Relaxed structures: P41212 TeO2(100) on R-3m RbYS2(11-20)

3 cells of TeO2(100) on 2 of RbYS2(11-20), with [011] along [2-201]; the film is strained by +0.2% and −2.1% in the plane and +1.4% along its normal. The learned potential PET-MAD placed the film on the substrate, for up to three pairs of terminations. DFT then relaxed up to 6 Å on each side of the interface, with the rest of the substrate held and the rest of the film rigid, and the same atoms of each slab alone.

The interface (96 O, 18 Rb, 36 S, 48 Te and 18 Y atoms), relaxed in r2SCAN+rVV10:
216
Lattice="-4.6736 7.6166 0 -9.3473 -7.6166 0 0 0 51.2" pbc="T T F"
Rb -9.347 -7.615 6.628
Rb -7.01 0.002 6.628
S -6.831 -5.211 6.908
S -9.522 -2.399 6.909
S -4.494 2.405 6.908
S -7.185 5.217 6.909
Y -11.682 -3.805 7.323
Y -4.672 -3.805 7.323
Y -8.178 -3.806 8.827
Y -5.841 3.811 8.827
Rb -10.514 0.002 8.874
Rb -3.504 0.002 8.874
S -10.463 -5.363 9.012
S -5.893 -2.249 9.011
S -8.126 2.254 9.012
S -3.556 5.367 9.011
S -7.001 -5.258 10.983
S -9.355 -2.358 10.984
Rb -14.017 -0.001 11.021
Rb -7.007 -0.001 11.021
S -4.664 2.359 10.983
S -7.018 5.258 10.984
Y -4.673 -3.807 11.065
Y -2.336 3.81 11.065
S -10.516 -5.285 13.021
Y -8.179 -3.808 13.021
S -5.842 -2.332 13.021
Rb -10.516 0 13.021
Rb -3.505 0 13.021
S -8.179 2.332 13.021
Y -5.842 3.808 13.021
S -3.505 5.285 13.021
S -7.011 -5.285 15.045
Y -4.674 -3.808 15.045
S -9.347 -2.332 15.045
Rb -7.011 0 15.045
Rb 0 0 15.045
S -4.674 2.332 15.045
Y -2.337 3.808 15.045
S -7.01 5.285 15.045
S -10.516 -5.285 17.069
Y -8.179 -3.808 17.069
S -5.842 -2.332 17.069
Rb -10.516 0 17.069
Rb -3.505 0 17.069
S -8.179 2.332 17.069
Y -5.842 3.808 17.069
S -3.505 5.285 17.069
Y -11.674 -3.799 19.032
S -6.988 -5.325 19.09
Y -4.681 -3.811 19.065
S -9.322 -2.38 19.139
S -4.675 2.376 19.078
S -7.057 5.321 19.055
Rb -4.676 7.602 19.118
Rb -6.997 -0.035 19.172
S -10.515 -5.399 21.07
Y -8.126 -3.916 21.15
S -8.113 2.3 21.067
Y -5.844 3.897 21.08
S -3.49 5.362 21.076
S -5.863 -2.394 21.17
Rb -3.761 0.085 21.21
Rb -10.376 -0.11 21.352
Y -2.476 3.648 22.802
Y -9.222 3.679 22.945
S -7.147 5.504 22.981
S -4.861 2.516 23.123
S -6.856 -5.371 23.169
S -9.227 -2.539 23.266
Rb -9.643 -7.085 24.094
Rb -7.108 0.413 24.685
O -8.122 3.247 24.847
O -2.177 3.185 24.867
Te -7.314 -3.48 25.101
Te -6.547 4.257 25.165
O -8.791 -4.447 25.755
Te -10.81 -3.082 25.911
O -12.54 -2.345 26.307
O -7.558 -1.935 26.313
O -2.644 -2.081 26.379
O -9.556 0.552 26.354
O -6.221 -4.484 26.552
O -4.944 0.29 26.575
O -9.721 -6.958 26.748
O -6.204 2.768 26.666
Te -9.456 2.116 27.281
Te -4.679 1.914 27.387
O -10.717 -4.222 27.469
Te -9.244 -5.514 27.741
Te -4.077 -1.613 27.778
Te -8.761 -1.456 27.864
Te -4.252 6.018 27.938
O -12.248 -0.358 28.384
O -2.972 -0.224 28.431
O -7.618 -0.044 28.362
O -8.1 -2.926 28.856
O -10.511 1.648 28.898
O -8.157 4.587 28.912
O -3.656 4.553 28.976
O -5.662 1.675 29.051
O -1.211 1.688 29.19
O -5.347 -1.145 29.587
O -9.917 -1.091 29.703
O -5.309 6.522 29.717
Te -11.15 0.244 30.085
Te -6.465 0.25 30.097
Te -1.884 0.225 30.189
Te -11.447 -3.505 30.335
Te -6.723 -3.479 30.337
Te -6.746 4.118 30.33
O -7.969 -4.845 30.784
O -7.95 2.729 30.812
O -3.276 2.716 30.841
O -11.992 -2.051 31.403
O -7.319 -2.051 31.403
O -2.645 -2.051 31.403
O -9.665 -6.815 31.504
O -9.665 0.801 31.504
O -4.991 0.801 31.504
O -10.313 -4.024 32.073
O -5.64 -4.024 32.073
O -5.64 3.593 32.073
Te -9.042 -5.369 32.526
Te -9.042 2.248 32.526
Te -4.368 2.248 32.526
Te -8.913 -1.556 32.79
Te -4.24 -1.556 32.79
Te -4.24 6.061 32.79
O -12.325 -0.207 33.259
O -7.651 -0.207 33.259
O -2.977 -0.207 33.259
O -8.287 -2.995 33.822
O -8.287 4.621 33.822
O -3.613 4.621 33.822
O -10.63 1.755 33.926
O -5.957 1.755 33.926
O -1.283 1.755 33.926
O -9.99 -1.029 34.48
O -5.317 -1.029 34.48
O -5.317 6.588 34.48
Te -11.254 0.314 34.954
Te -6.58 0.314 34.954
Te -1.906 0.314 34.954
Te -11.376 -3.497 35.219
Te -6.703 -3.497 35.219
Te -6.703 4.119 35.219
O -7.99 -4.83 35.671
O -7.99 2.786 35.671
O -3.316 2.786 35.671
O -11.992 -2.051 36.248
O -7.319 -2.051 36.248
O -2.645 -2.051 36.248
O -9.665 -6.815 36.349
O -9.665 0.801 36.349
O -4.991 0.801 36.349
O -10.313 -4.024 36.917
O -5.64 -4.024 36.917
O -5.64 3.593 36.917
Te -9.042 -5.369 37.371
Te -9.042 2.248 37.371
Te -4.368 2.248 37.371
Te -8.913 -1.556 37.635
Te -4.24 -1.556 37.635
Te -4.24 6.061 37.635
O -12.325 -0.207 38.104
O -7.651 -0.207 38.104
O -2.977 -0.207 38.104
O -8.287 -2.995 38.666
O -8.287 4.621 38.666
O -3.613 4.621 38.666
O -10.63 1.755 38.77
O -5.957 1.755 38.77
O -1.283 1.755 38.77
O -9.986 -1.057 39.364
O -5.312 -1.057 39.364
O -5.312 6.56 39.364
Te -11.202 0.326 39.861
Te -6.528 0.326 39.861
Te -1.854 0.326 39.861
Te -11.431 -3.494 40.044
Te -6.758 -3.494 40.044
Te -6.758 4.122 40.044
O -7.957 -4.873 40.58
O -7.957 2.744 40.58
O -3.283 2.744 40.58
O -12.083 -2.053 41.071
O -7.41 -2.053 41.071
O -2.736 -2.053 41.071
O -9.748 -6.75 41.281
O -9.748 0.866 41.281
O -5.074 0.866 41.281
O -10.283 -3.931 41.774
O -5.609 -3.931 41.774
O -5.609 3.686 41.774
Te -9.073 -5.284 42.309
Te -9.073 2.333 42.309
Te -4.399 2.333 42.309
Te -8.852 -1.749 42.574
Te -4.179 -1.749 42.574
Te -4.179 5.868 42.574
O -12.135 -0.34 42.958
O -7.461 -0.34 42.958
O -2.787 -0.34 42.958
O -8.256 -3.181 43.526
O -8.256 4.435 43.526
O -3.582 4.435 43.526
O -10.561 1.796 43.868
O -5.888 1.796 43.868
O -1.214 1.796 43.868
O -9.717 -0.919 44.405
O -5.043 -0.919 44.405
O -5.043 6.698 44.405
Te -11.216 0.192 44.553
Te -6.542 0.192 44.553
Te -1.868 0.191 44.553

The strained slab of P41212 TeO2(100) alone (96 O and 48 Te atoms), relaxed in r2SCAN+rVV10:
144
Lattice="-4.6736 7.6166 0 -9.3473 -7.6166 0 0 0 32" pbc="T T F"
Te -11.43 -3.616 6.557
Te -6.757 -3.617 6.557
Te -6.757 4 6.558
O -8.257 -4.703 6.706
O -8.257 2.914 6.706
O -3.584 2.914 6.707
O -12.048 -2.013 7.244
O -7.375 -2.014 7.244
O -2.701 -2.013 7.244
O -9.718 -6.97 7.575
O -9.717 0.647 7.575
O -5.044 0.647 7.575
O -10.506 -4.156 8.141
O -5.832 -4.157 8.141
O -5.832 3.46 8.141
Te -9.129 -5.555 8.537
Te -9.128 2.062 8.537
Te -4.455 2.061 8.537
Te -8.881 -1.479 8.787
Te -4.208 -1.48 8.787
Te -4.208 6.137 8.787
O -12.356 -0.131 9.33
O -7.682 -0.131 9.329
O -3.008 -0.131 9.33
O -8.22 -2.942 9.805
O -8.22 4.675 9.805
O -3.547 4.675 9.805
O -10.56 1.745 10.028
O -5.886 1.744 10.028
O -1.213 1.744 10.028
O -10.017 -1.074 10.494
O -5.344 -1.074 10.494
O -5.344 6.543 10.494
Te -11.204 0.296 11.046
Te -6.53 0.297 11.046
Te -1.857 0.296 11.046
Te -11.436 -3.49 11.235
Te -6.762 -3.49 11.234
Te -6.761 4.127 11.234
O -7.985 -4.865 11.71
O -7.985 2.752 11.71
O -3.312 2.751 11.71
O -12.002 -2.058 12.313
O -7.329 -2.058 12.313
O -2.655 -2.058 12.313
O -9.675 -6.823 12.414
O -9.675 0.794 12.414
O -5.001 0.794 12.414
O -10.323 -4.031 12.983
O -5.65 -4.031 12.983
O -5.65 3.585 12.983
Te -9.052 -5.376 13.437
Te -9.052 2.241 13.437
Te -4.378 2.241 13.437
Te -8.924 -1.563 13.7
Te -4.25 -1.563 13.7
Te -4.25 6.053 13.7
O -12.335 -0.214 14.169
O -7.661 -0.214 14.169
O -2.988 -0.214 14.169
O -8.297 -3.003 14.732
O -8.297 4.614 14.732
O -3.623 4.614 14.732
O -10.64 1.748 14.836
O -5.967 1.748 14.836
O -1.293 1.748 14.836
O -10.001 -1.036 15.39
O -5.327 -1.036 15.39
O -5.327 6.58 15.39
Te -11.264 0.307 15.864
Te -6.59 0.307 15.864
Te -1.916 0.307 15.864
Te -11.386 -3.505 16.129
Te -6.713 -3.505 16.129
Te -6.713 4.112 16.129
O -8 -4.838 16.581
O -8 2.779 16.581
O -3.326 2.779 16.581
O -12.002 -2.058 17.158
O -7.329 -2.058 17.158
O -2.655 -2.058 17.158
O -9.675 -6.823 17.259
O -9.675 0.794 17.259
O -5.001 0.794 17.259
O -10.323 -4.031 17.827
O -5.65 -4.031 17.827
O -5.65 3.585 17.827
Te -9.052 -5.376 18.281
Te -9.052 2.241 18.281
Te -4.378 2.241 18.281
Te -8.924 -1.563 18.545
Te -4.25 -1.563 18.545
Te -4.25 6.053 18.545
O -12.335 -0.214 19.014
O -7.661 -0.214 19.014
O -2.988 -0.214 19.014
O -8.297 -3.003 19.576
O -8.297 4.614 19.576
O -3.623 4.614 19.576
O -10.64 1.748 19.68
O -5.967 1.748 19.68
O -1.293 1.748 19.68
O -9.996 -1.064 20.274
O -5.322 -1.064 20.274
O -5.322 6.553 20.274
Te -11.212 0.319 20.771
Te -6.538 0.319 20.771
Te -1.864 0.319 20.771
Te -11.441 -3.502 20.954
Te -6.768 -3.502 20.954
Te -6.768 4.115 20.954
O -7.967 -4.88 21.49
O -7.967 2.737 21.49
O -3.293 2.737 21.49
O -12.094 -2.06 21.98
O -7.42 -2.06 21.98
O -2.746 -2.06 21.98
O -9.758 -6.758 22.191
O -9.758 0.859 22.191
O -5.084 0.859 22.191
O -10.293 -3.938 22.684
O -5.619 -3.938 22.684
O -5.619 3.678 22.684
Te -9.083 -5.291 23.219
Te -9.083 2.326 23.219
Te -4.409 2.326 23.219
Te -8.863 -1.756 23.484
Te -4.189 -1.756 23.484
Te -4.189 5.861 23.484
O -12.145 -0.348 23.868
O -7.471 -0.348 23.868
O -2.797 -0.348 23.868
O -8.266 -3.189 24.436
O -8.266 4.428 24.436
O -3.593 4.428 24.436
O -10.571 1.788 24.778
O -5.898 1.788 24.778
O -1.224 1.788 24.778
O -9.727 -0.926 25.315
O -5.053 -0.926 25.315
O -5.053 6.69 25.315
Te -11.226 0.184 25.463
Te -6.552 0.184 25.463
Te -1.878 0.184 25.463
